Relaxed crystal structures

Ac2TiO5 (Pna21), relaxed in r2SCAN:
{"group": "Pna2_1", "cell": {"a": 11.346, "b": 11.46, "c": 4.142}, "sites": [["Ac", "4a", 0.0864, 0.2097, 0.25], ["Ac", "4a", 0.1357, 0.5646, 0.2494], ["Ti", "4a", 0.2011, 0.8678, 0.2938], ["O", "4a", 0.4911, 0.1006, 0.2496], ["O", "4a", 0.2287, 0.028, 0.2428], ["O", "4a", 0.2934, 0.7329, 0.244], ["O", "4a", 0.5511, 0.6823, 0.2581], ["O", "4a", 0.2632, 0.3711, 0.2318]]}

Y2HfO5 (Pnma), relaxed in r2SCAN:
{"group": "Pnma", "cell": {"a": 7.485, "b": 3.73, "c": 15.696}, "sites": [["Y", "4c", 0.0967, 0.25, 0.0886], ["Y", "4c", 0.1374, 0.25, 0.7406], ["Hf", "4c", 0.1266, 0.25, 0.4285], ["O", "4c", 0.3033, 0.25, 0.3309], ["O", "4c", 0.3592, 0.25, 0.5041], ["O", "4c", 0.3985, 0.25, 0.6795], ["O", "4c", 0.405, 0.25, 0.9689], ["O", "4c", 0.4079, 0.25, 0.1545]]}

La2HfO5 (Pnma), relaxed in r2SCAN:
{"group": "Pnma", "cell": {"a": 7.744, "b": 3.898, "c": 16.476}, "sites": [["La", "4c", 0.1156, 0.25, 0.083], ["La", "4c", 0.1339, 0.25, 0.7433], ["Hf", "4c", 0.1211, 0.25, 0.4291], ["O", "4c", 0.2834, 0.25, 0.3322], ["O", "4c", 0.3486, 0.25, 0.498], ["O", "4c", 0.3942, 0.25, 0.6733], ["O", "4c", 0.4097, 0.25, 0.9657], ["O", "4c", 0.4112, 0.25, 0.151]]}

Ac2TiO5 (P21/c), relaxed in r2SCAN:
{"group": "P2_1/c", "cell": {"a": 9.957, "b": 7.717, "c": 7.389, "beta": 107.47}, "sites": [["Ac", "4e", 0.1177, 0.145, 0.414], ["Ac", "4e", 0.5207, 0.6245, 0.2375], ["Ti", "4e", 0.202, 0.5891, 0.4589], ["O", "4e", 0.2075, 0.4214, 0.6376], ["O", "4e", 0.1339, 0.4615, 0.2486], ["O", "4e", 0.3912, 0.6373, 0.5142], ["O", "4e", 0.089, 0.7713, 0.4454], ["O", "4e", 0.3845, 0.379, 0.0453]]}

Ac2TiO5 (Pnma), relaxed in r2SCAN:
{"group": "Pnma", "cell": {"a": 7.862, "b": 4.085, "c": 16.622}, "sites": [["Ac", "4c", 0.1843, 0.25, 0.0781], ["Ac", "4c", 0.0237, 0.25, 0.7328], ["Ti", "4c", 0.2421, 0.25, 0.3841], ["O", "4c", 0.4322, 0.25, 0.3183], ["O", "4c", 0.3379, 0.25, 0.4829], ["O", "4c", 0.2944, 0.25, 0.6608], ["O", "4c", 0.2657, 0.25, 0.8661], ["O", "4c", 0.5032, 0.25, 0.1353]]}

Ac2HfO5 (Pnma), relaxed in r2SCAN:
{"group": "Pnma", "cell": {"a": 8.009, "b": 3.978, "c": 16.856}, "sites": [["Ac", "4c", 0.1294, 0.25, 0.0783], ["Ac", "4c", 0.1352, 0.25, 0.7454], ["Hf", "4c", 0.1165, 0.25, 0.4279], ["O", "4c", 0.2621, 0.25, 0.3294], ["O", "4c", 0.3403, 0.25, 0.4911], ["O", "4c", 0.3934, 0.25, 0.6693], ["O", "4c", 0.4125, 0.25, 0.964], ["O", "4c", 0.4108, 0.25, 0.1489]]}
